Relaxed surfaces of Ca2Ge3O8 (C2/m)

Miller indices refer to the conventional cell with roughly a = 11.1 Å, b = 5.9 Å, c = 5.0 Å, beta = 110.2°. A slab's termination, or an adsorbate's site, needn't be the most stable one. Unless it was free, the lattice is the bulk crystal's, which may come from another functional.

A (100) slab (4 Ca, 6 Ge and 16 O atoms), relaxed in PBEsol:
26
Lattice="4.9343 0 0 0 5.8868 0 0 0 24.8756" pbc="T T F"
Ca 2.968 0 7.852
O 0.045 0 8.635
O 2.156 1.65 8.84
O 4.664 2.943 8.818
O 2.156 4.237 8.84
Ge 0.586 1.425 9.804
Ge 0.586 4.462 9.804
Ge 3.062 2.943 9.852
O 1.17 0 10.883
O 3.979 1.626 10.874
O 1.433 2.943 10.874
O 3.979 4.261 10.874
Ca 3.05 0 12.152
Ca 4.909 2.943 12.724
O 1.592 0 14.002
O 3.98 1.318 14.002
O 1.855 2.943 13.992
O 3.98 4.569 14.002
Ge 4.897 0 15.024
Ge 2.439 1.519 15.071
Ge 2.439 4.368 15.071
O 0.869 1.294 16.036
O 0.869 4.593 16.036
O 3.296 0 16.058
O 2.98 2.943 16.241
Ca 0.057 2.943 17.024

A (31-1) slab (8 Ca, 12 Ge and 32 O atoms), relaxed in PBEsol:
52
Lattice="6.7073 0 0 0.3579 7.6729 0 0 0 26.0297" pbc="T T F"
O 0.581 5.254 7.517
O 4.435 4.674 7.589
O 4.392 7.317 7.884
Ge 5.745 5.905 8.104
Ca 2.191 6.667 8.464
Ca 1.142 3.438 8.642
O 6.7 7.485 8.687
Ge 4.907 0.924 8.826
O 3.271 2.175 8.916
O 5.767 2.526 8.951
Ge 4.328 3.831 9.201
O 2.759 4.805 9.686
O 5.612 5.07 9.787
O 1.846 0.18 10.466
O 4.588 0.71 10.594
Ge 2.952 1.618 10.867
O 1.571 2.887 10.961
O 4.067 3.223 11.208
Ca 6.2 2.264 11.549
Ge 2.595 4.409 11.537
Ca 5.697 6.479 11.56
O 1.08 5.522 11.867
O 3.559 5.947 12.096
Ge 2.135 7.187 12.217
O 0.162 0.395 12.637
O 2.909 0.941 12.616
O 6.382 3.455 13.414
O 2.422 4.001 13.393
Ge 0.806 4.882 13.812
O 6.09 6.122 13.934
O 1.861 6.547 14.162
Ca 3.091 2.132 14.481
Ca 3.952 5.59 14.47
Ge 7.053 7.66 14.493
O 5.224 1.173 14.821
O 1.013 1.509 15.069
Ge 6.339 2.777 15.163
O 4.702 3.686 15.436
O 0.737 4.216 15.564
O 4.037 6.998 16.243
O 6.889 7.264 16.344
Ge 4.963 0.564 16.829
O 3.523 1.87 17.079
O 6.02 2.221 17.113
Ge 4.384 3.471 17.204
O 2.949 4.583 17.343
Ca 1.441 0.958 17.387
Ca 0.75 5.401 17.566
Ge 3.903 6.164 17.925
O 5.257 4.752 18.145
O 5.213 7.395 18.44
O 2.36 6.815 18.513

A (111) slab (8 Ca, 12 Ge and 32 O atoms), relaxed in PBEsol:
52
Lattice="6.2835 0 0 -1.2582 7.5774 0 0 0 27.7546" pbc="T T F"
O 3.473 5.707 7.634
O 4.887 1.067 8.338
O 1.192 7.162 8.516
Ca 0.96 1.122 8.685
Ge 3.4 4.345 8.737
Ge 2.925 7.012 8.925
O 2.714 2.697 8.978
O 5.049 3.719 9.026
Ca 0.166 5.46 9.586
Ge 4.416 2.096 9.795
O 4.717 6.825 9.808
O 2.47 5.279 9.942
O 3.938 0.423 10.656
O -0.068 1.8 10.687
O 4.029 2.933 11.46
Ge 4.474 7.562 11.489
O 0.045 4.508 11.636
Ca 2.471 4.497 12.034
O -0.037 7.147 12.032
Ge 5.772 2.807 12.261
O 4.038 6.034 12.496
Ca 2.803 1.08 12.634
O 5.231 1.116 12.934
O 1.229 2.672 13.039
Ge -0.494 5.636 13.031
O 5.385 3.798 13.853
O 1.343 5.282 13.902
Ge 0.938 3.444 14.724
O -0.785 6.407 14.716
O 2.755 0.386 14.821
Ca 5.183 0.422 15.121
O 2.69 3.045 15.259
Ge 0.956 6.272 15.494
O 0.482 1.932 15.722
Ca 4.257 4.582 15.72
O 0.399 4.572 16.118
Ge 2.254 1.518 16.266
O 2.699 6.146 16.295
O 4.048 1.079 17.098
O 0.512 7.28 17.067
O 4.258 3.801 17.813
O 2.011 2.255 17.946
Ge 2.312 6.984 17.96
Ca 0.278 3.619 18.169
O 1.679 5.361 18.729
Ge 3.802 2.067 18.83
O 4.014 6.383 18.777
Ge 3.328 4.734 19.017
Ca 0.743 0.38 19.07
O 5.536 1.918 19.239
O 3.1 0.435 19.417
O 3.255 3.373 20.121

A (110) slab (6 Ca, 9 Ge and 24 O atoms), relaxed in PBEsol:
39
Lattice="4.9343 0 0 -1.9092 5.9864 0 0 0 29.3102" pbc="T T F"
O 1.259 3.357 7.223
O 3.887 0.184 7.747
Ca 3.087 2.347 7.929
Ge 0.925 4.752 8.144
O -0.832 4.534 8.583
O 1.472 1.181 9.195
Ge -1.858 5.985 9.392
O 1.654 4.778 9.842
O 3.926 1.452 10.099
Ge 2.335 0.901 10.858
Ca -0.045 3.417 10.881
O -0.935 5.614 11.062
O 1.817 2.468 11.653
O 3.04 0.481 12.572
O -0.902 3.145 12.996
Ca 3.078 5.406 13.168
Ge 2.491 2.102 13.344
O 0.923 1.339 14.058
O 1.624 3.806 14.182
Ge 0 2.894 14.655
O 3.311 1.982 15.128
O -0.923 4.45 15.252
Ge 2.443 3.687 15.966
Ca 1.857 0.383 16.142
O 0.902 2.644 16.314
O 1.894 5.307 16.739
O 3.118 3.32 17.657
O 0.935 0.174 18.249
Ca 0.045 2.372 18.429
Ge 2.599 4.888 18.452
O 1.008 4.337 19.211
O 3.28 1.011 19.468
Ge -0.051 5.79 19.918
O 3.462 4.607 20.115
O 0.832 1.254 20.727
Ge 4.01 1.036 21.166
Ca 1.847 3.442 21.382
O 1.047 5.604 21.563
O 3.675 2.432 22.087

A (22-1) slab (10 Ca, 15 Ge and 40 O atoms), relaxed in PBEsol:
65
Lattice="6.2835 0 0 -0.5275 9.9453 0 0 0 26.0766" pbc="T T F"
O 1.192 9.107 7.113
O 5.424 7.034 7.428
O 3.619 2.035 7.483
Ca 5.84 2.319 7.585
Ge -0.163 8.598 7.987
O 2.615 5.216 8.129
O 4.881 4.303 8.176
Ge 3.118 3.456 8.381
Ge 4.252 6.041 8.401
O 5.719 0.156 8.503
Ca 2.779 9.865 8.488
O 1.275 3.039 8.744
O 3.282 7.525 9.055
Ca 1.158 6.137 9.746
O 0.188 8.278 9.758
O 1.865 0.739 10.135
O 4.953 6.035 10.141
O 3.329 3.064 10.164
Ge -0.379 9.925 10.449
Ge 1.575 2.57 10.51
Ge 3.998 7.483 10.794
O 4.156 9.295 10.833
O 6.015 1.813 10.971
O 1.026 4.266 11.189
Ca 4.94 4.048 11.314
O 2.339 7.08 11.464
Ca 3.022 0.091 12.284
O 0.119 9.728 12.253
O 1.9 2.225 12.446
O 4.587 7.08 12.553
O 3.247 4.741 12.789
Ge 0.098 1.483 12.911
Ge 1.499 4.028 13.038
Ge 2.9 6.574 13.165
O 6.035 3.316 13.288
O 4.695 0.977 13.524
O 1.099 5.832 13.63
Ca -0.024 7.966 13.792
O 2.352 8.275 13.824
O 0.66 0.977 14.613
Ca 4.342 4.009 14.763
O 1.972 3.791 14.887
O 3.267 6.244 15.106
O 4.599 8.707 15.244
Ge 5.284 0.574 15.283
Ge 1.424 5.487 15.567
Ge 2.85 8.078 15.627
O 4.329 2.022 15.936
O 5.953 4.993 15.913
O 1.133 7.317 15.942
Ca 1.841 1.92 16.331
O 2.283 9.724 16.318
O 6 0.532 17.022
O 1.723 5.018 17.333
O 3.563 7.901 17.573
Ca -0.308 8.137 17.589
Ge 5.03 2.016 17.675
Ge -0.12 4.6 17.696
O 0.384 2.841 17.948
O 4.401 3.754 17.901
Ge 2.634 9.404 18.089
Ca 3.443 5.738 18.492
O 3.858 1.023 18.649
O 5.663 6.022 18.593
O 1.279 8.895 18.964

A (021) slab (10 Ca, 15 Ge and 40 O atoms), relaxed in PBEsol:
65
Lattice="6.7073 0 0 -0.3267 9.0865 0 0 0 27.2462" pbc="T T F"
O 0.246 0.11 7.651
O 3.859 4.811 7.703
O 3.433 7.566 7.667
O 6.07 2.955 8.011
Ca 2.507 0.259 8.094
Ge 2.853 6.115 8.435
Ca 5.787 7.178 8.569
Ge 6.151 1.246 8.726
Ge 4.531 3.531 8.804
O 1.17 5.966 8.863
O 4.292 1.588 8.993
O 0.709 1.778 9.982
O 3.083 3.674 10.009
O 5.402 4.531 10.076
O 3.664 6.494 10.113
O 5.612 8.82 10.089
O 1.802 8.639 10.185
Ca 0.848 4.041 10.392
Ge 0.619 0.332 11.141
Ge 3.963 4.814 11.234
Ge 2.3 7.236 11.234
Ca 3.92 1.303 11.368
O 2.217 5.505 11.811
O 0.711 7.754 12.24
O 6.004 0.92 12.363
O 4.035 3.352 12.428
O 3.236 8.2 12.425
O 1.819 1.146 12.508
O 5.022 5.646 12.541
O 0.153 3.51 12.728
Ca 5.313 7.805 13.281
Ge 0.358 1.822 13.623
Ge 5.286 4.096 13.551
Ge 1.81 8.635 13.695
Ca 1.784 4.926 13.965
O 0.563 0.135 14.518
O 5.605 2.499 14.738
O 2.074 7.085 14.705
O 3.388 0.292 14.818
O 3.86 4.531 14.821
O 1.419 2.724 14.883
O 6.385 4.977 15.006
O 4.879 7.226 15.435
Ca 3.503 2.342 15.878
Ge 4.797 5.495 16.013
Ge 3.133 7.917 16.012
Ge 0.096 3.313 16.105
Ca 6.249 8.69 16.854
O 5.295 4.092 17.062
O 3.433 6.237 17.133
O 1.485 3.911 17.157
O 1.695 8.2 17.17
O 4.013 9.057 17.237
O 0.007 1.867 17.264
O 3.131 2.056 18.253
Ge 2.892 0.114 18.442
O 5.927 6.764 18.383
Ge 1.272 2.398 18.52
Ca 1.309 5.553 18.677
Ge 4.243 6.616 18.811
O 1.353 0.69 19.235
Ca 4.916 3.386 19.152
O 3.238 7.92 19.543
O 0.469 3.534 19.595
O 3.663 5.165 19.579

A (113) slab (16 Ca, 24 Ge and 64 O atoms), relaxed in PBEsol:
104
Lattice="6.2835 0 0 -0.4897 17.0398 0 0 0 26.189" pbc="T T F"
O 0.293 4.934 7.681
O 0.882 8.317 7.681
O 1.786 14.519 7.665
Ca 0.858 12.514 7.952
Ge 0.78 6.622 8.137
O 3.133 12.345 8.076
O 4.149 15.824 8.138
O 2.457 5.937 8.273
Ge 3.426 14.083 8.283
O 1.548 2.376 8.357
Ca 0.254 15.851 8.411
Ge 1.763 4.206 8.559
O 5.405 13.693 8.768
O 4.83 9.334 8.989
O 3.502 3.637 9.229
Ge 2.959 1.746 9.4
Ca 3.754 7.432 9.38
Ge 0.247 9.05 9.389
O 4.677 1.136 9.511
O 0.816 10.863 9.463
O 1.965 17.022 9.477
O 6.063 7.01 9.573
Ca 3.319 10.797 9.686
Ge 3.724 16.364 9.868
O 1.986 8.636 10.116
O 3.34 14.412 10.114
O 1.253 4.376 10.319
O 5.584 15.807 10.525
Ca 0.009 2.27 10.644
Ge 5.233 13.739 10.614
O 4.828 11.937 10.946
O 0.724 13.171 10.923
Ge 3.032 4.038 11.042
O 3.571 5.838 10.997
O 2.418 2.219 11.085
Ge 0.312 11.36 11.244
Ca 6.001 5.688 11.362
O -0.044 9.387 11.364
O 4.759 3.597 11.665
O 3.468 16.51 11.741
O 2.146 10.751 11.901
Ge 1.722 8.779 11.964
Ca 2.249 14.37 12.134
O 1.282 6.963 12.315
O 3.495 8.175 12.3
O 6.237 0.89 12.429
O 4.735 14.272 12.358
Ge 5.226 16.105 12.396
Ge 3.014 6.421 12.676
Ca 2.41 0.737 12.809
O 2.627 4.395 12.829
O 0.042 11.454 13.129
O 0.682 15.709 13.06
O 4.87 5.729 13.36
Ca 5.086 9.387 13.38
Ge 4.482 3.703 13.513
O 1.26 9.234 13.76
Ge 1.78 11.059 13.793
O 2.271 12.891 13.831
O 4.001 1.949 13.889
O -0.07 3.16 13.874
Ca 4.758 12.793 14.055
Ge 5.775 1.345 14.225
O 4.86 16.413 14.288
O 3.539 10.654 14.448
O 2.737 6.527 14.524
O 1.256 0.737 14.825
Ca 1.496 4.436 14.827
Ge 0.411 15.804 14.945
Ge 4.464 6.086 15.147
O 5.078 7.905 15.104
O 3.925 4.286 15.192
O 2.178 15.226 15.243
O -0.001 13.992 15.266
Ca 1.204 7.854 15.545
Ge 1.773 13.424 15.575
O 1.423 11.357 15.664
O -0.04 5.748 15.87
O 5.51 1.488 16.073
O 3.666 12.751 16.075
Ge 3.283 10.8 16.321
Ca 3.687 16.367 16.503
O 1.433 3.114 16.616
O 2.82 8.987 16.678
O 5.042 10.141 16.712
O -0.093 16.301 16.726
Ge 0.966 1.074 16.8
Ca 3.743 2.692 16.809
Ge 4.538 8.378 16.789
O 3.995 6.487 16.96
O 2.667 0.79 17.2
O 1.602 13.471 17.421
Ge 5.733 5.918 17.63
O 5.948 7.748 17.832
Ca 0.469 11.313 17.778
O 5.039 4.187 17.916
Ge 3.58 13.081 17.906
Ge 0.433 3.502 18.052
O 2.858 11.34 18.051
O 3.874 14.819 18.113
Ca -0.135 14.649 18.237
O 0.331 1.807 18.508
O 0.92 5.19 18.508
O 5.22 12.645 18.524

A (221) slab (10 Ca, 15 Ge and 40 O atoms), relaxed in PBEsol:
65
Lattice="6.2835 0 0 0.241 11.4884 0 0 0 25.6406" pbc="T T F"
O 0.271 7.97 7.295
Ca 2.313 7.193 7.785
O 3.977 5.505 7.949
O 3.844 8.832 8.236
O 3.941 1.851 8.284
O 0.923 5.176 8.42
Ge 5.495 8.421 8.524
Ge 5.502 5.331 8.742
Ca 2.582 3.728 9.099
Ge 5.344 2.199 9.202
O 0.858 2.126 9.268
Ca 3.823 11.036 9.51
O 1.54 10.986 9.63
O 5.031 3.893 9.806
O 1.655 8.055 9.77
O 5.58 6.79 9.866
O 5.651 9.524 9.95
O 5.231 0.947 10.482
Ge 0.801 0.876 10.749
Ge 1.098 9.565 10.74
Ge 0.983 6.826 10.942
O 2.701 6.331 11.384
Ca 4.26 8.012 11.433
O 2.83 9.698 11.543
O 2.59 0.873 11.561
O 2.713 3.673 11.63
O 0.481 5.388 11.949
O 0.401 8.206 11.957
O 0.495 2.185 12.099
Ca 5.162 3.809 12.103
O 0.702 10.908 12.066
Ge 2.218 5.117 12.709
Ge 2.23 2.266 12.82
Ge 2.483 10.902 12.931
Ca 5.582 0.722 13.538
O 3.965 2.347 13.542
O 3.999 5.111 13.575
O 4.3 7.813 13.683
O 4.22 10.632 13.691
O 1.747 0.858 14.011
O 1.87 3.658 14.08
O 1.871 6.321 14.097
Ca 0.441 8.008 14.208
O 2 9.688 14.257
Ge 3.719 9.194 14.699
Ge 3.659 3.655 14.891
Ge 3.603 6.455 14.9
O 5.512 3.585 15.159
O 5.334 6.496 15.691
O 5.713 0.638 15.835
O 5.405 9.23 15.775
O 3.046 7.965 15.87
O 3.162 5.033 16.011
Ca 0.878 4.983 16.131
Ge 5.4 2.332 16.439
O 3.602 2.405 16.373
Ca 1.878 0.803 16.542
Ge 5.483 10.688 16.898
Ge 5.49 7.598 17.117
O 3.779 10.843 17.221
O 0.52 2.68 17.357
O 0.857 7.188 17.405
O 0.724 10.515 17.692
Ca 2.388 8.827 17.855
O 4.43 8.049 18.346
